Relaxed point defects in Hf7SiO16 (P1)

Each is one defect in a periodic cell, named by the atoms that it adds and removes. Nearby atoms may have rearranged, and its site needn't be the most stable one. Unless it was free, the lattice is the bulk crystal's, which may come from another functional.

Mn in place of one Hf atom (Hf27MnO64Si4, charge +3, atomic moments summing to 1.9 μB), loosely relaxed in r2SCAN:
96
Lattice="-6.8453 7.3323 0.0054 -0.9916 -0.922 -10.0242 -7.7716 -7.3639 0.0145" pbc="T T T"
Hf -7.827 6.384 -9.975
O -4.844 -1.801 -9.336
O -12.279 -2.124 -9.197
O -10.231 -0.681 -9.243
O -8.788 -6.016 -9.115
O -6.696 -4.241 -9.104
O -8.312 1.16 -9.109
O -6.274 3.02 -9.079
O -2.744 -0.582 -9.002
O -12.218 0.72 -8.815
O -4.954 0.769 -8.821
O -8.816 -2.786 -8.74
O -8.362 4.562 -8.679
O -10.942 -4.463 -8.575
O -10.444 2.869 -8.59
O -6.864 -1.273 -8.489
O -14.439 -0.861 -8.299
Hf -7.171 -6.225 -7.851
Hf -10.698 -2.423 -7.858
Hf -3.348 -2.281 -7.862
Hf -10.151 0.91 -7.799
Hf -2.846 1.044 -7.711
Hf -6.723 1.176 -7.741
Hf -6.311 4.609 -7.667
Mn -6.94 -2.898 -7.649
O -5.371 -2.951 -7.183
O -7.485 -4.426 -6.823
O -10.787 -0.752 -6.719
O -8.496 0.616 -6.674
O -7.037 2.856 -6.698
O -12.415 -3.034 -6.583
O -3.446 -0.704 -6.617
O -8.984 -6.449 -6.543
O -7.731 -2.146 -6.237
O -10.142 -3.426 -6.094
O -13.382 0.25 -6.088
O -6.063 0.155 -6.113
O -11.057 1.707 -5.977
O -9.891 3.964 -6.049
O -7.378 5.268 -6.027
O -3.84 1.858 -5.914
Si -11.662 -3.889 -5.221
Hf -8.272 -7.654 -5.085
Hf -8.471 -3.91 -5.098
Hf -7.794 -0.414 -5.073
Si -11.013 3.107 -5.099
Hf -8.059 3.504 -5.068
Hf -11.748 -0.159 -5.011
Hf -4.405 -0.014 -4.957
O -5.651 -3.773 -4.557
O -11.622 -2.077 -4.225
O -5.379 3.317 -4.238
O -9.611 -0.34 -4.066
O -7.746 1.666 -4.108
O -8.099 -5.584 -3.99
O -4.189 -1.778 -3.961
O -10.342 -4.172 -3.854
O -2.173 -0.193 -3.945
O -9.885 3.046 -3.843
O -8.116 -2.439 -3.749
O -13.608 -0.531 -3.651
O -6.285 -0.442 -3.672
O -11.616 1.144 -3.455
O -7.759 4.789 -3.539
O -4.239 1.144 -3.305
Hf -5.971 -2.377 -2.941
Hf -5.67 4.896 -2.886
Hf -10.071 -2.084 -2.762
Hf -9.558 1.259 -2.751
Hf -6.115 1.547 -2.705
Hf -2.225 1.458 -2.735
Hf -2.709 -1.909 -2.59
Hf -6.545 -5.976 -2.534
O -6.581 -4.113 -1.803
O -11.799 -2.589 -1.727
O -7.862 0.986 -1.665
O -6.22 3.242 -1.675
O -8.33 -6.305 -1.557
O -4.451 -2.587 -1.647
O -10.239 -0.457 -1.54
O -2.909 -0.284 -1.407
O -9.409 -3.232 -1.186
O -7.049 -1.66 -1.228
O -8.987 4.086 -1.103
O -6.679 5.672 -1.134
O -10.508 1.839 -1.028
O -3.226 2.026 -1.017
O -12.647 0.481 -0.781
O -5.424 0.639 -0.844
Hf -7.676 -3.36 -0.209
Si -3.851 0.609 -0.235
Hf -11.283 -3.599 -0.067
Si -10.992 0.319 -0.146
Hf -10.787 3.572 -0.102
Hf -7.278 3.963 -0.091
Hf -7.28 -0.081 -0.041

Mn in place of one Hf atom (Hf27MnO64Si4, charge +1, atomic moments summing to 2 μB), loosely relaxed in r2SCAN:
96
Lattice="-6.8453 7.3323 0.0054 -0.9916 -0.922 -10.0242 -7.7716 -7.3639 0.0145" pbc="T T T"
Hf -7.869 6.368 -9.992
O -10.217 -0.611 -9.209
O -2.909 -0.616 -9.156
O -8.443 1.519 -9.174
O -6.3 3.058 -9.196
O -8.857 -6.047 -9.114
O -6.72 -4.335 -9.145
O -12.287 -2.047 -9.133
O -5.036 -1.96 -9.12
O -8.823 -2.777 -8.755
O -12.26 0.714 -8.837
O -4.944 0.784 -8.821
O -8.398 4.483 -8.815
O -10.977 -4.458 -8.577
O -10.655 2.912 -8.508
O -7.257 -0.768 -8.377
O -14.54 -0.875 -8.296
Hf -3.398 -2.369 -7.878
Hf -6.79 1.225 -7.9
Hf -7.206 -6.163 -7.835
Hf -10.672 -2.383 -7.847
Hf -10.161 1.023 -7.781
Hf -6.736 -2.681 -7.731
Hf -2.864 1.023 -7.747
Hf -6.257 4.615 -7.693
O -7.357 -4.446 -6.748
O -10.706 -0.709 -6.702
O -3.394 -0.7 -6.665
O -6.914 2.896 -6.739
O -8.988 -6.45 -6.576
O -12.362 -3.016 -6.579
O -5.066 -2.967 -6.599
O -8.538 0.893 -6.616
O -6.07 0.241 -6.17
O -10.107 -3.432 -6.099
O -7.739 -2.068 -6.06
O -13.367 0.199 -6.129
O -9.67 3.9 -6.134
O -11.146 1.782 -5.992
O -7.273 5.258 -5.98
O -3.808 1.826 -5.949
Si -4.316 -3.98 -5.318
Si -11.602 -3.949 -5.242
Hf -8.26 -7.632 -5.119
Hf -8.405 -3.878 -5.113
Hf -7.791 -0.303 -5.145
Hf -8.001 3.442 -5.12
Hf -11.723 -0.125 -5.036
Hf -4.444 -0.062 -5.037
O -5.748 -3.952 -4.322
O -11.592 -2 -4.177
O -5.314 3.313 -4.247
O -4.234 -1.869 -4.065
O -9.553 -0.325 -4.055
O -7.702 1.697 -4.06
O -8.137 -5.629 -4.016
O -2.167 -0.306 -3.959
O -10.377 -4.214 -3.868
O -9.932 3.093 -3.921
O -13.64 -0.539 -3.654
O -6.309 -0.472 -3.699
O -8.142 -2.573 -3.561
O -7.728 4.686 -3.492
O -11.591 1.041 -3.396
O -4.246 1.07 -3.368
Hf -6.025 -2.424 -2.93
Hf -5.622 4.893 -2.934
Hf -9.573 1.323 -2.81
Hf -2.252 1.378 -2.772
Hf -10.052 -2.077 -2.749
Hf -2.707 -1.997 -2.679
Hf -6.547 -5.921 -2.589
Hf -6.083 1.492 -2.642
O -6.6 -4.133 -1.719
O -11.793 -2.66 -1.727
O -4.385 -2.694 -1.706
O -7.868 0.993 -1.686
O -6.252 3.24 -1.654
O -8.33 -6.364 -1.609
O -10.224 -0.468 -1.5
O -2.93 -0.412 -1.446
O -9.436 -3.259 -1.153
O -7.011 -1.673 -1.176
O -6.602 5.631 -1.136
O -10.477 1.854 -1.042
O -3.189 1.899 -1.019
O -8.789 4.161 -0.936
O -12.667 0.488 -0.799
O -5.372 0.583 -0.827
Hf -7.704 -3.358 -0.171
Mn -7.107 4.089 -0.208
Hf -7.331 -0.036 -0.05
Si -11.014 0.347 -0.143
Si -3.754 0.42 -0.13
Hf -10.822 3.552 -0.081
Hf -3.492 3.641 -0.119

Mn in place of one Hf atom (Hf27MnO64Si4, charge -1, atomic moments summing to 3.9 μB), loosely relaxed in r2SCAN:
96
Lattice="-6.8453 7.3323 0.0054 -0.9916 -0.922 -10.0242 -7.7716 -7.3639 0.0145" pbc="T T T"
Hf -7.858 6.33 -9.997
O -6.727 -4.319 -9.151
O -10.2 -0.591 -9.184
O -2.911 -0.626 -9.192
O -8.848 -6.058 -9.115
O -12.262 -2.028 -9.143
O -5.007 -1.994 -9.143
O -8.412 1.478 -9.147
O -6.142 3.029 -9.062
O -12.249 0.712 -8.817
O -4.919 0.743 -8.824
O -8.817 -2.756 -8.729
O -8.355 4.531 -8.743
O -10.914 -4.461 -8.606
O -10.66 2.909 -8.496
O -7.216 -0.783 -8.356
O -14.499 -0.863 -8.322
Hf -3.37 -2.395 -7.889
Hf -6.762 1.241 -7.891
Hf -7.193 -6.174 -7.841
Hf -10.672 -2.357 -7.841
Hf -2.853 1.006 -7.764
Hf -10.163 1.054 -7.775
Hf -6.718 -2.697 -7.731
Hf -6.264 4.61 -7.707
O -7.367 -4.457 -6.745
O -10.703 -0.694 -6.677
O -3.397 -0.712 -6.69
O -6.908 2.891 -6.7
O -8.985 -6.486 -6.576
O -12.341 -3.015 -6.599
O -5.069 -2.957 -6.592
O -8.532 0.895 -6.61
O -6.059 0.246 -6.155
O -10.1 -3.44 -6.111
O -13.369 0.205 -6.117
O -9.67 3.913 -6.115
O -7.735 -2.072 -6.046
O -11.136 1.811 -5.953
O -3.805 1.811 -5.99
O -7.28 5.265 -6.026
Si -11.601 -3.969 -5.272
Si -4.328 -3.922 -5.277
Hf -7.791 -0.294 -5.153
Hf -8.263 -7.675 -5.101
Hf -8.409 -3.891 -5.105
Hf -7.994 3.469 -5.103
Hf -11.723 -0.085 -5.016
Hf -4.431 -0.099 -5.034
O -5.798 -3.977 -4.31
O -5.289 3.355 -4.298
O -11.566 -1.956 -4.151
O -4.268 -1.955 -4.152
O -8.152 -5.64 -4.012
O -9.526 -0.29 -4.025
O -2.218 -0.294 -4.018
O -7.694 1.721 -4.04
O -10.387 -4.243 -3.897
O -9.943 3.114 -3.891
O -13.625 -0.527 -3.656
O -6.32 -0.493 -3.703
O -8.182 -2.583 -3.56
O -7.717 4.756 -3.548
O -11.581 1.051 -3.361
O -4.264 1.059 -3.39
Hf -6.086 -2.432 -2.944
Hf -5.619 4.879 -2.926
Hf -9.564 1.355 -2.778
Hf -2.261 1.351 -2.785
Hf -2.744 -2.056 -2.668
Hf -10.051 -2.043 -2.727
Hf -6.554 -5.916 -2.586
Hf -6.08 1.482 -2.622
O -6.658 -4.135 -1.711
O -11.781 -2.623 -1.705
O -4.514 -2.611 -1.714
O -7.867 1.016 -1.652
O -6.155 3.218 -1.7
O -8.336 -6.39 -1.618
O -10.205 -0.446 -1.477
O -2.931 -0.418 -1.48
O -9.432 -3.266 -1.166
O -7.086 -1.656 -1.175
O -6.641 5.615 -1.153
O -9.015 4.121 -1.098
O -10.523 1.853 -1.029
O -3.191 1.888 -1.034
O -12.674 0.483 -0.803
O -5.364 0.553 -0.821
Mn -7.153 4.051 -0.214
Hf -3.932 -3.723 -0.135
Hf -7.721 -3.343 -0.14
Si -11.021 0.363 -0.132
Si -3.727 0.395 -0.136
Hf -3.478 3.63 -0.121
Hf -7.318 -0.022 -0.017

Mn in place of one Hf atom (Hf27MnO64Si4, charge -3, atomic moments summing to 4 μB), loosely relaxed in r2SCAN:
96
Lattice="-6.8453 7.3323 0.0054 -0.9916 -0.922 -10.0242 -7.7716 -7.3639 0.0145" pbc="T T T"
Hf -8.324 -0.923 -9.943
O -12.33 -2.056 -9.181
O -4.968 -2.054 -9.161
O -10.299 -0.638 -9.234
O -2.938 -0.628 -9.247
O -8.858 -6.044 -9.128
O -6.722 -4.338 -9.144
O -8.434 1.223 -9.081
O -6.177 2.982 -9.077
O -12.24 0.734 -8.803
O -4.914 0.729 -8.814
O -8.321 4.618 -8.666
O -10.905 -4.461 -8.644
O -8.741 -2.739 -8.608
O -10.586 2.891 -8.489
O -14.474 -0.835 -8.342
O -7.126 -0.833 -8.309
Hf -7.203 -6.17 -7.865
Hf -10.704 -2.383 -7.893
Hf -3.332 -2.413 -7.88
Hf -6.766 1.201 -7.868
Hf -10.156 0.988 -7.771
Hf -2.856 0.988 -7.812
Hf -6.298 4.613 -7.759
Hf -6.689 -2.734 -7.725
O -7.366 -4.476 -6.723
O -12.357 -3.04 -6.654
O -10.744 -0.712 -6.685
O -3.407 -0.715 -6.709
O -6.93 2.882 -6.721
O -8.999 -6.497 -6.595
O -5.043 -2.985 -6.563
O -8.529 0.865 -6.552
O -10.119 -3.448 -6.136
O -13.37 0.238 -6.128
O -6.053 0.25 -6.123
O -9.632 3.924 -6.078
O -7.7 -2.086 -6.022
O -3.809 1.798 -6.007
O -7.236 5.271 -6.022
O -11.104 1.822 -5.911
Si -11.637 -3.987 -5.328
Si -4.299 -3.913 -5.242
Hf -8.261 -7.662 -5.119
Hf -8.439 -3.874 -5.124
Hf -7.784 -0.32 -5.122
Hf -7.94 3.463 -5.09
Hf -4.414 -0.102 -5.032
Hf -11.733 -0.049 -5.015
O -5.305 3.411 -4.377
O -5.78 -3.995 -4.259
O -4.265 -1.969 -4.161
O -11.588 -1.889 -4.12
O -8.173 -5.61 -4.033
O -9.528 -0.279 -4.026
O -2.229 -0.272 -4.043
O -7.678 1.714 -4.008
O -10.418 -4.218 -3.919
O -9.918 3.127 -3.855
O -13.628 -0.468 -3.684
O -6.304 -0.514 -3.687
O -8.198 -2.558 -3.57
O -7.718 4.789 -3.559
O -4.274 1.076 -3.404
O -11.574 1.072 -3.342
Hf -6.108 -2.441 -2.902
Hf -5.63 4.915 -2.909
Hf -9.556 1.354 -2.761
Hf -2.269 1.376 -2.797
Hf -2.746 -2.067 -2.682
Hf -10.07 -2.04 -2.737
Hf -6.56 -5.863 -2.602
Hf -6.079 1.442 -2.566
O -6.083 3.203 -1.799
O -6.717 -4.103 -1.698
O -11.781 -2.617 -1.711
O -4.52 -2.621 -1.709
O -8.35 -6.335 -1.638
O -7.873 0.997 -1.613
O -10.236 -0.436 -1.507
O -2.936 -0.414 -1.515
O -9.46 -3.285 -1.206
O -6.565 5.746 -1.222
O -7.077 -1.635 -1.137
O -9.039 4.126 -1.126
O -10.5 1.872 -1.018
O -3.204 1.887 -1.04
O -5.345 0.526 -0.789
O -12.658 0.563 -0.805
Mn -7.224 3.962 -0.203
Hf -7.789 -3.271 -0.098
Si -11.018 0.37 -0.141
Si -3.697 0.374 -0.132
Hf -10.755 3.62 -0.1
Hf -3.509 3.631 -0.139
Hf -6.846 7.264 -0.019

Mn in place of one Hf atom (Hf27MnO64Si4, charge -2, atomic moments summing to 4.8 μB), loosely relaxed in r2SCAN:
96
Lattice="-6.8453 7.3323 0.0054 -0.9916 -0.922 -10.0242 -7.7716 -7.3639 0.0145" pbc="T T T"
Hf -8.309 -0.924 -9.981
O -12.306 -2.047 -9.167
O -4.974 -2.04 -9.161
O -10.254 -0.649 -9.195
O -2.928 -0.613 -9.222
O -8.864 -6.028 -9.108
O -6.722 -4.328 -9.146
O -8.442 1.24 -9.075
O -6.183 2.989 -9.071
O -12.233 0.722 -8.8
O -4.926 0.726 -8.811
O -8.827 -2.761 -8.717
O -8.334 4.617 -8.667
O -10.948 -4.463 -8.617
O -10.601 2.89 -8.505
O -14.475 -0.837 -8.342
O -7.161 -0.848 -8.323
Hf -7.199 -6.18 -7.854
Hf -10.712 -2.374 -7.859
Hf -3.338 -2.397 -7.885
Hf -6.772 1.201 -7.87
Hf -10.151 1.015 -7.774
Hf -2.86 1.003 -7.785
Hf -6.698 -2.734 -7.714
Hf -6.309 4.61 -7.75
O -7.382 -4.47 -6.733
O -10.72 -0.711 -6.677
O -3.402 -0.712 -6.7
O -6.934 2.879 -6.716
O -8.997 -6.499 -6.587
O -12.362 -3.023 -6.637
O -5.054 -2.984 -6.582
O -8.538 0.864 -6.558
O -10.124 -3.441 -6.125
O -13.367 0.227 -6.125
O -6.061 0.238 -6.135
O -9.645 3.919 -6.094
O -7.729 -2.089 -6.036
O -3.817 1.806 -6.004
O -7.251 5.267 -6.024
O -11.114 1.815 -5.934
Si -11.637 -3.969 -5.3
Si -4.303 -3.916 -5.257
Hf -8.259 -7.673 -5.11
Hf -8.442 -3.885 -5.113
Hf -7.79 -0.32 -5.126
Hf -7.956 3.465 -5.091
Hf -11.729 -0.065 -5.011
Hf -4.422 -0.099 -5.035
O -5.309 3.391 -4.353
O -5.782 -3.99 -4.285
O -4.261 -1.973 -4.174
O -11.567 -1.926 -4.141
O -8.163 -5.62 -4.024
O -9.522 -0.283 -4.011
O -2.222 -0.277 -4.032
O -7.682 1.715 -4.017
O -10.406 -4.234 -3.91
O -9.923 3.12 -3.871
O -13.612 -0.483 -3.685
O -6.303 -0.51 -3.701
O -8.19 -2.572 -3.568
O -7.715 4.787 -3.559
O -4.266 1.065 -3.4
O -11.568 1.065 -3.347
Hf -6.089 -2.434 -2.934
Hf -5.625 4.909 -2.897
Hf -9.551 1.362 -2.76
Hf -2.263 1.366 -2.789
Hf -2.741 -2.051 -2.683
Hf -10.061 -2.029 -2.723
Hf -6.552 -5.893 -2.602
Hf -6.072 1.467 -2.59
O -6.068 3.209 -1.777
O -6.666 -4.113 -1.715
O -11.766 -2.602 -1.704
O -4.522 -2.594 -1.715
O -8.342 -6.321 -1.621
O -7.863 1.014 -1.622
O -10.219 -0.429 -1.484
O -2.926 -0.409 -1.499
O -9.439 -3.258 -1.165
O -7.093 -1.638 -1.163
O -6.57 5.747 -1.225
O -9.044 4.125 -1.136
O -10.492 1.871 -1.008
O -3.2 1.892 -1.034
O -5.351 0.535 -0.794
O -12.657 0.557 -0.8
Mn -7.23 3.966 -0.204
Hf -3.915 -3.702 -0.128
Hf -7.733 -3.329 -0.148
Si -11.019 0.375 -0.127
Si -3.705 0.384 -0.128
Hf -3.52 3.632 -0.13
Hf -6.854 7.255 -0.012

Mn in place of one Hf atom (Hf27MnO64Si4, atomic moments summing to 2.9 μB), loosely relaxed in r2SCAN:
96
Lattice="-6.8453 7.3323 0.0054 -0.9916 -0.922 -10.0242 -7.7716 -7.3639 0.0145" pbc="T T T"
Hf -7.879 6.367 -10.002
O -6.707 -4.33 -9.152
O -10.213 -0.616 -9.2
O -2.914 -0.604 -9.159
O -8.447 1.508 -9.164
O -6.305 3.055 -9.213
O -8.856 -6.037 -9.111
O -12.285 -2.05 -9.145
O -5.022 -1.965 -9.122
O -12.253 0.705 -8.832
O -4.947 0.786 -8.821
O -8.403 4.495 -8.808
O -8.822 -2.784 -8.747
O -10.983 -4.456 -8.574
O -10.677 2.905 -8.461
O -7.251 -0.782 -8.366
O -14.534 -0.868 -8.324
Hf -3.396 -2.378 -7.871
Hf -6.797 1.222 -7.902
Hf -7.199 -6.168 -7.839
Hf -10.675 -2.375 -7.848
Hf -10.17 1.036 -7.775
Hf -6.72 -2.694 -7.729
Hf -2.865 1.025 -7.74
Hf -6.266 4.617 -7.717
O -7.353 -4.454 -6.743
O -10.708 -0.708 -6.69
O -3.396 -0.701 -6.666
O -6.904 2.893 -6.744
O -8.985 -6.468 -6.572
O -12.363 -3.014 -6.594
O -5.066 -2.95 -6.58
O -8.538 0.892 -6.61
O -6.067 0.24 -6.166
O -10.107 -3.437 -6.106
O -7.742 -2.074 -6.056
O -13.37 0.191 -6.131
O -9.672 3.901 -6.121
O -11.142 1.784 -5.964
O -3.808 1.826 -5.954
O -7.292 5.26 -6.042
Si -4.317 -3.97 -5.299
Si -11.605 -3.941 -5.247
Hf -8.265 -7.667 -5.116
Hf -8.406 -3.884 -5.107
Hf -7.787 -0.305 -5.149
Hf -7.99 3.455 -5.116
Hf -11.727 -0.116 -5.028
Hf -4.44 -0.072 -5.024
O -5.752 -3.959 -4.307
O -5.316 3.327 -4.264
O -11.583 -2.006 -4.186
O -4.228 -1.881 -4.063
O -7.696 1.707 -4.053
O -8.134 -5.633 -4.018
O -9.54 -0.322 -4.044
O -2.182 -0.288 -3.977
O -10.374 -4.223 -3.876
O -9.93 3.095 -3.909
O -13.627 -0.536 -3.665
O -6.31 -0.481 -3.7
O -8.152 -2.582 -3.555
O -7.716 4.739 -3.552
O -11.581 1.034 -3.379
O -4.256 1.071 -3.367
Hf -6.02 -2.428 -2.93
Hf -5.63 4.887 -2.94
Hf -9.568 1.328 -2.802
Hf -2.255 1.373 -2.778
Hf -10.051 -2.073 -2.744
Hf -2.688 -2.014 -2.657
Hf -6.541 -5.913 -2.598
Hf -6.088 1.493 -2.634
O -6.606 -4.131 -1.721
O -11.795 -2.658 -1.728
O -4.404 -2.668 -1.698
O -7.868 0.988 -1.675
O -6.266 3.24 -1.662
O -8.328 -6.353 -1.615
O -10.219 -0.469 -1.492
O -2.911 -0.409 -1.448
O -7.023 -1.668 -1.178
O -9.434 -3.256 -1.149
O -6.628 5.626 -1.148
O -10.486 1.851 -1.037
O -3.19 1.899 -1.023
O -8.837 4.151 -0.977
O -12.67 0.488 -0.807
O -5.368 0.574 -0.82
Hf -7.693 -3.355 -0.17
Mn -7.125 4.087 -0.199
Si -11.016 0.349 -0.144
Si -3.741 0.416 -0.129
Hf -10.766 3.575 -0.085
Hf -3.491 3.638 -0.117
Hf -7.327 -0.042 -0.038

Mn in place of one Hf atom (Hf27MnO64Si4, charge +2, atomic moments summing to 2.9 μB), loosely relaxed in r2SCAN:
96
Lattice="-6.8453 7.3323 0.0054 -0.9916 -0.922 -10.0242 -7.7716 -7.3639 0.0145" pbc="T T T"
Hf -1.027 -0.891 -9.993
O -6.683 -4.346 -9.193
O -12.311 -2.086 -9.162
O -10.258 -0.686 -9.197
O -8.839 -5.998 -9.068
O -4.991 -1.915 -9.136
O -2.894 -0.538 -9.097
O -8.436 1.289 -9.148
O -6.296 3.043 -9.148
O -8.826 -2.815 -8.797
O -12.223 0.707 -8.83
O -4.969 0.772 -8.764
O -8.39 4.624 -8.707
O -10.995 -4.443 -8.557
O -10.48 2.903 -8.595
O -7.256 -0.817 -8.381
O -14.477 -0.824 -8.34
Hf -3.396 -2.254 -7.869
Hf -7.173 -6.18 -7.817
Hf -6.8 -2.705 -7.846
Hf -10.687 -2.41 -7.846
Hf -10.154 0.961 -7.81
Hf -6.783 1.169 -7.82
Hf -2.852 1.074 -7.689
Hf -6.279 4.652 -7.732
O -5.09 -2.967 -6.798
O -6.973 2.918 -6.76
O -7.295 -4.461 -6.745
O -10.702 -0.733 -6.667
O -12.385 -2.981 -6.616
O -3.415 -0.669 -6.609
O -8.568 0.826 -6.577
O -8.977 -6.426 -6.519
O -10.127 -3.444 -6.112
O -7.755 -2.107 -6.121
O -13.371 0.166 -6.096
O -6.099 0.236 -6.113
O -11.253 1.765 -6.12
O -7.362 5.327 -6.096
O -3.846 1.879 -5.92
O -9.813 3.873 -5.819
Si -4.551 -4.006 -5.634
Si -11.663 -3.863 -5.252
Hf -8.414 -3.915 -5.167
Hf -8.265 -7.64 -5.054
Hf -7.827 -0.406 -5.133
Hf -7.936 3.583 -5.15
Hf -11.71 -0.111 -5.015
Hf -4.44 0.023 -4.968
O -5.602 -3.903 -4.382
O -5.39 3.428 -4.324
O -11.574 -2.019 -4.239
O -7.635 1.77 -4.116
O -8.074 -5.586 -4.001
O -4.203 -1.761 -3.979
O -9.512 -0.365 -3.915
O -2.194 -0.126 -3.939
O -10.376 -4.156 -3.849
O -6.325 -0.424 -3.695
O -8.991 2.271 -3.708
O -8.112 -2.574 -3.646
O -13.55 -0.482 -3.646
O -7.756 4.913 -3.599
O -11.446 1.096 -3.347
O -4.278 1.181 -3.313
Hf -5.985 -2.381 -2.949
Hf -5.653 4.92 -2.903
Hf -10.033 -2.179 -2.808
Hf -2.247 1.494 -2.709
Hf -6.502 -5.933 -2.574
Hf -2.709 -1.817 -2.593
Mn -9.724 0.918 -2.526
Hf -6.084 1.453 -2.522
O -6.539 -4.109 -1.795
O -11.792 -2.628 -1.743
O -4.434 -2.585 -1.681
O -7.979 0.897 -1.741
O -6.264 3.255 -1.721
O -8.304 -6.224 -1.573
O -10.265 -0.517 -1.469
O -2.896 -0.284 -1.38
O -9.418 -3.297 -1.185
O -7.021 -1.665 -1.2
O -6.664 5.739 -1.162
O -8.987 4.169 -1.132
O -10.423 1.784 -1.029
O -3.253 1.971 -0.969
O -12.65 0.522 -0.79
O -5.409 0.596 -0.787
Hf -7.656 -3.394 -0.244
Hf -10.752 3.561 -0.154
Si -11.045 0.339 -0.081
Si -3.768 0.493 -0.075
Hf -3.519 3.717 -0.089
Hf -7.294 4.037 -0.12
Hf -7.382 -0.054 -0.034
